Relaxed surfaces of Fe6Mn8Si4Bi5 (Cmmm)

Miller indices refer to the conventional cell with roughly a = 14.5 Å, b = 4.7 Å, c = 11.3 Å. A slab's termination, or an adsorbate's site, needn't be the most stable one. Unless it was free, the lattice is the bulk crystal's, which may come from another functional.

A (111) slab (15 Bi, 18 Fe, 24 Mn and 12 Si atoms, net moment 131.8 μB), relaxed in r2SCAN:
69
Lattice="7.4385 0 0 1.4936 12.0877 0 0 0 26.9224" pbc="T T F"
Bi 5.019 8.237 7.642
Fe 0.674 3.274 7.736
Si 5.931 4.156 7.827
Mn 7.145 6.356 7.874
Mn 1.479 11.905 7.983
Bi 2.367 5.305 8.08
Si 5.029 0.209 8.341
Fe 3.846 2.93 8.468
Mn 4.381 11.037 8.601
Fe 6.352 2.012 8.904
Mn 6.99 9.823 8.863
Mn 4.82 5.909 9.407
Bi 1.557 1.517 9.58
Bi 2.158 9.639 9.806
Mn 7.549 4.404 9.929
Si 5.287 3.606 10.161
Fe 4.22 1.399 10.404
Mn 4.872 8.941 10.547
Si 5.897 11.166 10.55
Fe 8.064 12.012 10.503
Mn 2.95 3.945 10.744
Bi 7.084 7.115 10.768
Fe 3.668 11.534 11.345
Fe 6.669 2.128 11.51
Bi 3.271 6.634 11.849
Mn 7.449 9.824 11.917
Mn 5.572 4.969 12.145
Si 4.515 2.78 12.269
Fe 2.366 1.689 12.405
Si 5.164 10.228 12.603
Fe 4.753 0.324 12.682
Bi 0.794 4.044 12.755
Mn 2.869 9.426 12.753
Mn 5.523 7.84 13.1
Bi 0 0 13.461
Mn 3.409 4.248 13.823
Mn 6.063 2.662 14.17
Bi 8.138 8.044 14.167
Fe 4.179 11.764 14.24
Si 3.768 1.86 14.319
Fe 6.566 10.399 14.517
Si 4.417 9.308 14.653
Mn 3.36 7.119 14.777
Mn 1.483 2.264 15.005
Bi 5.661 5.454 15.074
Fe 2.263 9.959 15.412
Fe 5.264 0.553 15.577
Bi 1.848 4.973 16.154
Mn 5.982 8.142 16.179
Fe 0.868 0.076 16.42
Si 3.035 0.922 16.373
Mn 4.06 3.146 16.376
Fe 4.712 10.689 16.519
Si 3.646 8.482 16.761
Mn 1.383 7.683 16.994
Bi 6.774 2.448 17.116
Bi 7.376 10.571 17.342
Mn 4.112 6.179 17.515
Fe 2.58 10.076 18.019
Mn 1.942 2.265 18.06
Mn 4.551 1.05 18.321
Fe 5.086 9.158 18.454
Si 3.903 11.879 18.582
Bi 6.565 6.783 18.842
Mn 7.453 0.183 18.939
Mn 1.787 5.732 19.048
Si 3.001 7.932 19.095
Fe 8.258 8.813 19.186
Bi 3.913 3.851 19.28

A (310) slab (20 Bi, 24 Fe, 32 Mn and 16 Si atoms, net moment 173.2 μB), relaxed in r2SCAN with the first 36 atoms held:
92
Lattice="9.9886 0 0 0 11.2304 0 0 0 28.6084" pbc="T T F"
Fe 6.081 1.211 11.893
Fe 6.081 10.02 11.893
Mn 9.691 3.892 12.174
Mn 9.691 7.339 12.174
Bi 3.337 0 12.48
Si 8.331 1.901 12.48
Si 8.331 9.329 12.48
Mn 6.972 3.892 12.786
Mn 6.972 7.339 12.786
Fe 0.593 1.211 13.067
Fe 0.593 10.02 13.067
Mn 4.425 2.662 13.571
Mn 4.425 8.569 13.571
Fe 8.059 0 13.876
Bi 4.743 5.615 13.889
Si 6.663 1.901 14.145
Bi 1.668 3.565 14.145
Bi 1.668 7.665 14.145
Si 6.663 9.329 14.145
Fe 5.267 0 14.414
Bi 8.583 5.615 14.401
Mn 8.901 2.662 14.719
Mn 8.901 8.569 14.719
Fe 2.744 1.211 15.223
Fe 2.744 10.02 15.223
Mn 6.354 3.892 15.504
Mn 6.354 7.339 15.504
Bi 0 0 15.81
Si 4.994 1.901 15.81
Si 4.994 9.329 15.81
Mn 3.635 3.892 16.116
Mn 3.635 7.339 16.116
Fe 7.245 1.211 16.397
Fe 7.245 10.02 16.397
Mn 1.088 2.662 16.9
Mn 1.088 8.569 16.9
Bi 1.427 5.615 7.359
Fe 9.358 1.178 8.776
Fe 9.358 10.052 8.776
Si 1.733 1.735 8.936
Mn 3.003 3.842 8.857
Mn 3.003 7.388 8.857
Si 1.733 9.496 8.936
Bi 6.548 0 9.173
Mn 0.213 3.826 9.255
Mn 0.213 7.405 9.255
Fe 3.828 1.228 9.986
Fe 3.828 10.002 9.986
Mn 7.724 2.584 10.219
Mn 7.724 8.647 10.219
Bi 8.088 5.615 10.33
Fe 1.418 0 10.593
Bi 5.039 3.602 10.741
Bi 5.039 7.629 10.741
Si 0.068 1.924 10.817
Si 0.068 9.306 10.817
Fe 8.624 0 11.125
Bi 1.817 5.615 11.05
Mn 2.26 2.683 11.407
Mn 2.26 8.547 11.407
Fe 4.666 0 17.153
Bi 1.463 5.615 17.227
Si 3.301 1.962 17.46
Bi 8.317 3.607 17.524
Bi 8.317 7.624 17.524
Si 3.301 9.269 17.46
Fe 1.995 0 17.748
Bi 5.261 5.615 17.843
Mn 5.536 2.69 18.045
Mn 5.536 8.541 18.045
Fe 9.493 1.234 18.505
Fe 9.493 9.997 18.505
Mn 3.111 3.949 18.935
Mn 3.111 7.282 18.935
Si 1.619 1.992 19.157
Si 1.619 9.238 19.157
Bi 6.411 0 19.269
Mn 0.291 4.037 19.535
Mn 0.291 7.193 19.535
Fe 3.796 1.182 19.596
Fe 3.796 10.048 19.596
Mn 7.692 2.447 20.099
Mn 7.692 8.783 20.099
Fe 1.396 0 20.37
Fe 8.846 0 20.465
Si 9.946 1.987 21.021
Bi 5.09 3.177 20.981
Bi 5.09 8.053 20.981
Si 9.946 9.243 21.021
Bi 1.988 5.615 21.186
Mn 2.362 2.668 21.385
Mn 2.362 8.562 21.385
